Relaxed surfaces of Ti20SbS36 (P-3m1)

Miller indices refer to the conventional cell with roughly a = 10.3 Å, c = 12.3 Å. A slab's termination, or an adsorbate's site, needn't be the most stable one. Unless it was free, the lattice is the bulk crystal's, which may come from another functional.

A (0001) slab (72 S, 2 Sb and 40 Ti atoms), relaxed in r2SCAN:
114
Lattice="10.2896 0 0 0 17.8221 0 0 0 27.0315" pbc="T T F"
Sb 0 17.811 7.657
S 0 1.984 9.209
S 3.438 1.978 9.17
S 6.851 1.978 9.17
S 1.738 4.931 9.229
S 5.145 4.941 9.19
S 8.551 4.931 9.229
S 0 7.94 9.229
S 3.434 7.923 9.226
S 6.856 7.923 9.226
S 1.712 10.898 9.189
S 5.145 10.884 9.224
S 8.578 10.898 9.189
S 0 13.852 9.168
S 3.409 13.852 9.236
S 6.88 13.852 9.236
S 1.724 16.824 9.209
S 8.565 16.824 9.209
S 5.145 16.862 9.234
Ti 3.433 0.063 10.617
Ti 6.857 0.063 10.617
Ti 1.786 2.936 10.609
Ti 5.145 2.928 10.612
Ti 8.504 2.936 10.609
Ti 0 5.931 10.559
Ti 3.487 5.946 10.581
Ti 6.803 5.946 10.581
Ti 1.743 8.967 10.575
Ti 8.547 8.967 10.575
Ti 3.418 11.834 10.591
Ti 6.872 11.834 10.591
Ti 0 11.923 10.628
Ti 1.658 14.809 10.613
Ti 8.632 14.809 10.613
Ti 5.145 14.86 10.572
Ti 5.145 8.913 10.655
Ti 0 -0.001 10.789
S 5.145 6.915 12.028
S 3.417 9.904 12.029
S 6.872 9.904 12.029
S 1.741 1.009 12.061
S 5.145 0.988 12.104
S 8.548 1.009 12.061
S 0 3.941 12.059
S 3.441 3.959 12.074
S 6.849 3.959 12.074
S 1.721 6.931 12.056
S 8.569 6.931 12.056
S 0 9.906 12.063
S 1.721 12.867 12.09
S 5.145 12.868 12.067
S 8.569 12.867 12.09
S 0 15.811 12.059
S 3.417 15.849 12.065
S 6.873 15.849 12.065
Ti 0 5.927 13.451
Ti 5.145 14.866 13.468
Ti 5.145 2.984 13.58
Ti 0 11.868 13.564
S 0 7.923 14.928
S 3.424 13.866 14.942
S 6.866 13.866 14.942
S 0 1.996 15.004
S 3.424 1.981 14.976
S 6.866 1.981 14.976
S 1.704 4.952 14.957
S 5.145 4.97 14.973
S 8.585 4.952 14.957
S 3.403 7.902 14.97
S 6.886 7.902 14.97
S 1.728 10.884 14.967
S 5.145 10.922 14.972
S 8.561 10.884 14.967
S 0 13.865 14.965
S 1.727 16.829 15.002
S 5.145 16.827 14.968
S 8.562 16.829 15.002
Ti 5.145 8.912 16.243
Ti 0 -0.002 16.377
Ti 0 5.983 16.42
Ti 3.359 5.976 16.423
Ti 6.931 5.976 16.423
Ti 1.712 8.848 16.414
Ti 8.577 8.848 16.414
Ti 3.487 11.924 16.419
Ti 6.803 11.924 16.419
Ti 5.145 14.811 16.404
Ti 1.727 14.899 16.44
Ti 8.562 14.899 16.44
Ti 1.658 2.965 16.451
Ti 5.145 2.98 16.472
Ti 8.632 2.965 16.451
Ti 0 11.873 16.46
Ti 3.402 17.766 16.456
Ti 6.888 17.766 16.456
S 1.711 0.988 17.805
S 5.145 0.971 17.802
S 8.579 0.988 17.805
S 0 3.97 17.841
S 3.407 3.981 17.803
S 6.883 3.981 17.803
S 5.145 6.927 17.823
S 0 9.871 17.797
S 3.42 9.909 17.823
S 6.869 9.909 17.823
S 1.735 12.882 17.796
S 8.554 12.882 17.796
S 0 15.849 17.808
S 3.433 15.835 17.842
S 6.856 15.835 17.842
S 1.706 6.933 17.862
S 8.583 6.933 17.862
S 5.145 12.882 17.863
Sb 5.145 8.922 19.374

A (0001) slab (36 S, 1 Sb and 20 Ti atoms), relaxed in r2SCAN with the first 20 atoms held:
57
Lattice="10.2896 0 0 -5.1448 8.9111 0 0 0 25.2091" pbc="T T F"
Ti 0 5.941 11.644
Ti 5.145 2.97 11.742
S -1.714 4.951 13.124
S 1.714 4.951 13.124
S 0 7.919 13.124
S 0 2.022 13.151
S 3.423 1.976 13.152
S 6.866 1.976 13.152
S 5.145 4.958 13.152
S -3.393 7.9 13.151
S 3.393 7.9 13.151
Ti 0 0 14.405
Ti -1.659 3.006 14.612
Ti 1.659 3.006 14.612
Ti 5.145 2.97 14.64
Ti 0 5.941 14.585
Ti -3.371 5.971 14.612
Ti 3.371 5.971 14.612
Ti -1.712 8.845 14.612
Ti 1.712 8.845 14.612
S 0 1.975 7.408
S 3.439 1.985 7.37
S 6.851 1.985 7.37
S -1.735 4.939 7.41
S 1.735 4.939 7.41
S 5.145 4.941 7.37
S -3.435 7.924 7.408
S 0 7.944 7.41
S 3.435 7.924 7.408
Ti 0 5.941 8.739
Ti 0 0 8.836
Ti 3.399 0.046 8.763
Ti 6.891 0.046 8.763
Ti 1.739 2.921 8.763
Ti 8.551 2.921 8.763
Ti 5.145 2.97 8.833
Ti 3.485 5.945 8.763
Ti 6.805 5.945 8.763
S 1.726 0.996 10.211
S 8.564 0.996 10.211
S 0 3.953 10.242
S -1.721 6.935 10.242
S 1.721 6.935 10.242
S 5.145 6.919 10.211
S 5.145 0.986 10.259
S 3.426 3.963 10.259
S 6.863 3.963 10.259
S 1.715 0.99 16.002
S 5.145 0.964 15.985
S 8.575 0.99 16.002
S 0 3.972 16.037
S 3.407 3.974 15.985
S 6.882 3.974 15.985
S -1.705 6.925 16.037
S 1.705 6.925 16.037
S 5.145 6.931 16.002
Sb 0 0 17.573

A (11-20) slab (108 S, 3 Sb and 60 Ti atoms), relaxed in r2SCAN:
171
Lattice="12.3315 0 0 0 17.8221 0 0 0 31.8075" pbc="T T F"
S 10.231 7.974 7.126
S 2.101 9.848 7.126
S 8.334 4.054 7.205
S 3.998 13.768 7.205
Ti 9.274 6.041 7.818
Ti 3.057 11.781 7.818
S 8.105 0.958 8.99
S 4.227 16.864 8.99
S 10.813 4.938 9.129
S 1.495 6.935 9.074
S 10.836 10.887 9.074
S 1.519 12.884 9.129
Ti 9.091 3.107 9.241
Ti 9.593 8.86 9.231
Ti 2.738 8.962 9.231
Ti 3.24 14.715 9.241
S 7.896 7.03 9.289
S 4.435 10.792 9.289
Sb 6.166 0 10.485
S 4.146 1.858 10.557
S 10.747 2.068 10.649
S 1.584 15.754 10.649
S 8.186 15.964 10.557
S 1.512 4.01 10.718
S 4.275 7.913 10.713
S 8.057 9.909 10.713
S 10.819 13.813 10.718
Ti 0.088 5.909 10.754
Ti 12.244 11.913 10.754
S 7.852 4.028 10.898
Ti 2.796 6.043 10.944
S 10.932 7.919 10.861
S 1.4 9.903 10.861
Ti 9.536 11.779 10.944
S 4.479 13.794 10.898
Ti 9.395 0.182 10.991
Ti 9.396 5.969 10.971
Ti 2.935 11.853 10.971
Ti 2.937 17.64 10.991
Ti 2.968 2.906 12.337
Ti 9.364 14.916 12.337
S 1.5 0.959 12.434
S 4.305 4.926 12.428
S 8.026 12.896 12.428
S 10.832 16.863 12.434
Ti 9.426 3.088 12.542
S 10.942 4.968 12.525
S 1.389 12.854 12.525
Ti 2.906 14.734 12.542
S 7.979 1.058 12.556
S 1.427 6.933 12.56
S 7.931 6.964 12.567
Ti 9.387 8.828 12.572
Ti 2.944 8.994 12.572
S 4.401 10.858 12.567
S 10.905 10.89 12.56
S 4.352 16.764 12.556
S 4.333 1.982 14.148
S 7.999 15.84 14.148
Ti 2.923 0.062 14.234
S 10.897 1.999 14.178
S 1.486 3.919 14.176
S 8.011 3.996 14.214
Ti 9.433 5.976 14.178
S 4.313 7.889 14.204
S 10.887 7.934 14.185
S 1.444 9.888 14.185
S 8.018 9.933 14.204
Ti 2.899 11.846 14.178
S 4.321 13.826 14.214
S 10.845 13.904 14.176
S 1.435 15.823 14.178
Ti 9.408 17.76 14.234
Ti 2.959 5.847 14.277
Ti 9.372 11.975 14.277
S 1.434 0.981 15.904
S 8.038 0.994 15.904
Ti 2.939 2.939 15.904
Ti 9.416 2.994 15.904
Ti 12.329 2.977 15.904
S 4.411 4.896 15.904
S 10.914 4.971 15.904
S 1.502 6.843 15.904
S 8.046 6.964 15.904
Ti 2.762 8.899 15.904
Sb 6.166 8.911 15.904
Ti 9.57 8.923 15.904
S 4.286 10.858 15.904
S 10.829 10.979 15.904
S 1.417 12.851 15.904
S 7.921 12.926 15.904
Ti 0.003 14.845 15.904
Ti 2.916 14.828 15.904
Ti 9.392 14.883 15.904
S 4.293 16.828 15.904
S 10.897 16.841 15.904
Ti 2.959 5.847 17.531
Ti 9.372 11.975 17.531
Ti 2.923 0.062 17.574
S 10.897 1.999 17.629
S 1.486 3.919 17.631
S 8.011 3.996 17.594
Ti 9.433 5.976 17.629
S 4.313 7.889 17.603
S 10.887 7.934 17.623
S 1.444 9.888 17.623
S 8.018 9.933 17.603
Ti 2.899 11.846 17.629
S 4.321 13.826 17.594
S 10.845 13.904 17.631
S 1.435 15.823 17.629
Ti 9.408 17.76 17.574
S 4.333 1.982 17.66
S 7.999 15.84 17.66
S 1.427 6.933 19.247
S 7.931 6.964 19.24
Ti 9.387 8.828 19.235
Ti 2.944 8.994 19.235
S 4.401 10.858 19.24
S 10.905 10.89 19.247
S 7.979 1.058 19.251
Ti 9.426 3.088 19.266
S 10.942 4.968 19.282
S 1.389 12.854 19.282
Ti 2.906 14.734 19.266
S 4.352 16.764 19.251
S 1.5 0.959 19.374
S 4.305 4.926 19.38
S 8.026 12.896 19.38
S 10.832 16.863 19.374
Ti 2.968 2.906 19.471
Ti 9.364 14.916 19.471
Ti 9.395 0.182 20.816
Ti 9.396 5.969 20.836
Ti 2.935 11.853 20.836
Ti 2.937 17.64 20.816
S 7.852 4.028 20.91
Ti 2.796 6.043 20.864
S 10.932 7.919 20.946
S 1.4 9.903 20.946
Ti 9.536 11.779 20.864
S 4.479 13.794 20.91
S 1.512 4.01 21.09
Ti 0.088 5.909 21.054
S 4.275 7.913 21.094
S 8.057 9.909 21.094
Ti 12.244 11.913 21.054
S 10.819 13.813 21.09
S 10.747 2.068 21.158
S 1.584 15.754 21.158
Sb 6.166 0 21.322
S 4.146 1.858 21.251
S 8.186 15.964 21.251
S 7.896 7.03 22.518
S 4.435 10.792 22.518
Ti 9.091 3.107 22.566
Ti 9.593 8.86 22.577
Ti 2.738 8.962 22.577
Ti 3.24 14.715 22.566
S 10.813 4.938 22.678
S 1.495 6.935 22.733
S 10.836 10.887 22.733
S 1.519 12.884 22.678
S 8.105 0.958 22.817
S 4.227 16.864 22.817
Ti 9.274 6.041 23.99
Ti 3.057 11.781 23.99
S 8.334 4.054 24.603
S 3.998 13.768 24.603
S 10.231 7.974 24.682
S 2.101 9.848 24.682

A (10-10) slab (72 S, 2 Sb and 40 Ti atoms), relaxed in r2SCAN with the first 69 atoms held:
114
Lattice="10.2896 0 0 0 12.3315 0 0 0 34.4855" pbc="T T F"
S 1.714 1.43 12.291
S 8.576 1.43 12.291
S 5.145 1.459 12.284
S 1.736 8.044 12.304
S 5.145 7.988 12.296
S 8.554 8.044 12.304
S 0 4.343 13.279
S 3.409 4.288 13.27
S 6.881 4.288 13.27
S 0 10.873 13.29
S 3.431 10.901 13.283
S 6.858 10.901 13.283
Ti 1.659 2.919 14.237
Ti 8.63 2.919 14.237
Ti 5.145 0.049 14.272
Ti 5.145 2.947 14.272
Ti 1.774 9.413 14.303
Ti 5.145 9.439 14.272
Ti 8.516 9.413 14.303
S 0 1.457 15.22
S 3.423 1.459 15.266
S 6.866 1.459 15.266
S 3.433 7.988 15.261
S 6.857 7.988 15.261
S 0 8.06 15.279
S 1.751 10.874 16.232
S 8.538 10.874 16.232
S 1.7 4.271 16.261
S 5.145 4.288 16.277
S 8.589 4.271 16.261
S 5.145 10.901 16.251
Ti 0 2.712 17.243
Sb 0 6.166 17.243
Ti 3.433 9.413 17.177
Ti 6.857 9.413 17.177
Ti 0 9.619 17.243
Ti 3.433 2.919 17.309
Ti 6.857 2.919 17.309
S 5.145 1.43 18.235
S 5.145 8.044 18.209
S 1.7 8.06 18.224
S 8.589 8.06 18.224
S 1.751 1.457 18.254
S 8.538 1.457 18.254
S 0 4.271 19.206
S 3.433 4.343 19.225
S 6.857 4.343 19.225
S 3.423 10.873 19.219
S 6.866 10.873 19.219
S 0 10.874 19.265
Ti 1.774 2.919 20.183
Ti 5.145 2.892 20.213
Ti 8.516 2.919 20.183
Ti 1.659 9.413 20.249
Ti 5.145 9.385 20.213
Ti 8.63 9.413 20.249
Ti 5.145 12.283 20.213
S 3.431 1.43 21.202
S 6.858 1.43 21.202
S 0 1.459 21.196
S 0 7.988 21.207
S 3.409 8.044 21.215
S 6.881 8.044 21.215
S 1.736 4.288 22.181
S 5.145 4.343 22.19
S 8.554 4.288 22.181
S 1.714 10.901 22.194
S 5.145 10.873 22.201
S 8.576 10.901 22.194
S 0 3.652 7.068
S 3.439 3.967 7.143
S 6.851 3.967 7.143
Ti 1.785 3.059 8.416
Ti 8.505 3.059 8.416
Ti 5.145 3.095 8.458
S 0 1.436 9.302
S 3.441 1.534 9.306
S 6.849 1.534 9.306
S 5.145 10.333 10.036
S 1.703 4.371 10.315
S 8.587 4.371 10.315
S 1.687 10.747 10.298
S 8.603 10.747 10.298
S 5.145 4.367 10.358
Ti 0 12.253 11.202
Ti 0 2.867 11.342
Ti 3.39 2.908 11.298
Ti 6.9 2.908 11.298
Ti 3.493 9.524 11.436
Ti 6.797 9.524 11.436
Ti 0 9.492 11.466
Ti 0 2.834 23.02
Ti 3.492 2.812 23.042
Ti 6.798 2.812 23.042
Ti 0 9.452 23.108
Ti 3.404 9.429 23.152
Ti 6.885 9.429 23.152
Ti 0 0.099 23.267
S 5.145 8.011 24.112
S 1.687 1.579 24.193
S 8.602 1.579 24.193
S 1.712 7.937 24.174
S 8.577 7.937 24.174
S 5.145 2.052 24.481
S 3.39 10.821 25.182
S 6.899 10.821 25.182
S 0 10.866 25.216
Ti 1.701 9.298 25.986
Ti 8.589 9.298 25.986
Ti 5.145 9.382 25.955
S 0 8.474 27.33
Sb 5.145 7.035 27.484
S 3.476 8.814 27.698
S 6.814 8.814 27.698

A (20-21) slab (108 S, 3 Sb and 60 Ti atoms), relaxed in r2SCAN:
171
Lattice="10.2896 0 0 5.1448 26.2235 0 0 0 27.3169" pbc="T T F"
S 5.145 8.102 6.907
S 8.645 8.489 7.268
S 11.935 8.489 7.268
S 3.533 1.121 7.713
S 6.756 1.121 7.713
S 10.29 1.068 7.69
Ti 10.29 6.807 7.959
Ti 3.411 6.983 7.979
Ti 6.879 6.983 7.979
S 1.783 5.214 8.089
S 8.507 5.214 8.089
S 5.145 5.234 8.173
S 10.29 20.91 8.482
Ti 10.29 25.727 8.679
Ti 6.835 26.084 8.713
Ti 13.744 26.084 8.713
Ti 10.29 9.333 8.784
S 6.816 21.132 8.798
S 13.763 21.132 8.798
S 8.557 13.652 8.89
S 12.022 13.652 8.89
S 5.145 24.322 8.888
S 8.473 24.291 8.868
S 12.106 24.291 8.868
Sb 5.145 2.611 9.05
S 5.145 13.81 9.057
Ti 5.145 19.517 9.51
Ti 8.647 19.642 9.506
Ti 11.932 19.642 9.506
S 6.927 17.93 9.688
S 10.29 17.909 9.74
S 13.652 17.93 9.688
Ti 3.474 12.436 9.824
Ti 6.816 12.436 9.824
Ti 10.29 12.494 9.875
S 8.606 10.648 10.061
S 11.973 10.648 10.061
S 5.145 10.683 10.053
S 3.419 7.508 10.178
S 6.87 7.508 10.178
S 10.29 7.457 10.192
Ti 5.145 22.187 10.168
Ti 1.748 5.687 10.534
Ti 8.542 5.687 10.534
Ti 5.145 5.831 10.644
S 5.145 0.361 10.806
S 1.716 0.497 10.88
S 8.573 0.497 10.88
S 3.458 4.085 10.934
S 6.832 4.085 10.934
S 10.29 4.088 10.914
Ti 5.145 24.949 11.33
Ti 8.506 24.929 11.318
Ti 12.073 24.929 11.318
S 5.145 20.211 11.699
S 8.561 20.257 11.721
S 12.018 20.257 11.721
S 6.837 23.235 11.686
S 13.742 23.235 11.686
S 10.29 23.259 11.671
S 3.416 12.945 12.079
S 6.873 12.945 12.079
S 10.29 12.967 12.113
Ti 6.921 18.431 12.118
Ti 13.658 18.431 12.118
Ti 10.29 18.471 12.134
Ti 5.145 11.092 12.461
S 5.145 16.829 12.524
S 8.58 16.776 12.482
S 11.999 16.776 12.482
Ti 8.592 11.226 12.566
Ti 11.987 11.226 12.566
S 1.734 6.438 12.832
S 8.556 6.438 12.832
S 5.145 6.439 12.911
S 10.29 9.518 12.856
S 3.394 9.557 12.911
S 6.895 9.557 12.911
Ti 10.29 21.306 13.129
Ti 3.496 4.712 13.309
Ti 6.794 4.712 13.309
Ti 10.29 4.706 13.28
S 5.145 25.714 13.607
S 8.56 25.665 13.564
S 12.019 25.665 13.564
S 5.145 3.023 13.71
Sb 5.145 14.368 13.658
S 1.729 3.072 13.752
S 8.56 3.072 13.752
Ti 6.794 24.025 14.008
Ti 10.29 24.031 14.037
Ti 13.785 24.025 14.008
Ti 10.29 7.431 14.188
S 6.895 19.18 14.406
S 13.684 19.18 14.406
S 5.145 22.298 14.406
S 10.29 19.219 14.461
S 8.556 22.299 14.485
S 12.023 22.299 14.485
S 5.145 11.908 14.793
S 8.58 11.961 14.835
S 11.999 11.961 14.835
Ti 8.592 17.511 14.751
Ti 11.987 17.511 14.751
Ti 5.145 17.645 14.856
Ti 3.369 10.306 15.199
Ti 6.921 10.306 15.199
Ti 10.29 10.266 15.182
S 3.416 15.792 15.238
S 6.873 15.792 15.238
S 10.29 15.77 15.204
S 3.452 5.502 15.631
S 6.837 5.502 15.631
S 10.29 5.478 15.646
S 1.728 8.48 15.596
S 5.145 8.526 15.618
S 8.561 8.48 15.596
Ti 1.784 3.808 15.999
Ti 5.145 3.788 15.987
Ti 8.506 3.808 15.999
S 3.428 2.017 16.437
S 6.861 2.017 16.437
S 10.29 24.648 16.403
S 6.832 24.652 16.383
S 13.747 24.652 16.383
S 10.29 2.153 16.511
Ti 5.145 22.905 16.673
Ti 8.542 23.05 16.783
Ti 12.037 23.05 16.783
Ti 5.145 6.55 17.148
S 6.87 21.229 17.139
S 13.709 21.229 17.139
S 10.29 21.28 17.125
S 5.145 18.054 17.264
S 8.606 18.089 17.256
S 11.973 18.089 17.256
Ti 10.29 16.243 17.442
Ti 3.474 16.301 17.493
Ti 6.816 16.301 17.493
S 3.362 10.807 17.629
S 6.927 10.807 17.629
S 10.29 10.827 17.577
Ti 8.647 9.095 17.811
Ti 11.932 9.095 17.811
Ti 5.145 9.22 17.807
S 5.145 14.927 18.26
Sb 5.145 26.126 18.267
S 1.816 4.446 18.449
S 5.145 4.415 18.428
S 8.473 4.446 18.449
S 8.557 15.085 18.426
S 12.022 15.085 18.426
S 3.473 7.605 18.518
S 6.816 7.605 18.518
Ti 10.29 19.404 18.533
Ti 3.454 2.653 18.604
Ti 6.835 2.653 18.604
Ti 10.29 3.01 18.637
S 10.29 7.827 18.835
S 5.145 23.503 19.144
S 8.507 23.523 19.228
S 12.073 23.523 19.228
Ti 6.879 21.754 19.338
Ti 13.7 21.754 19.338
Ti 10.29 21.93 19.358
S 1.612 1.392 19.604
S 5.145 1.445 19.627
S 8.678 1.392 19.604
S 8.645 20.248 20.049
S 11.935 20.248 20.049
S 5.145 20.635 20.41
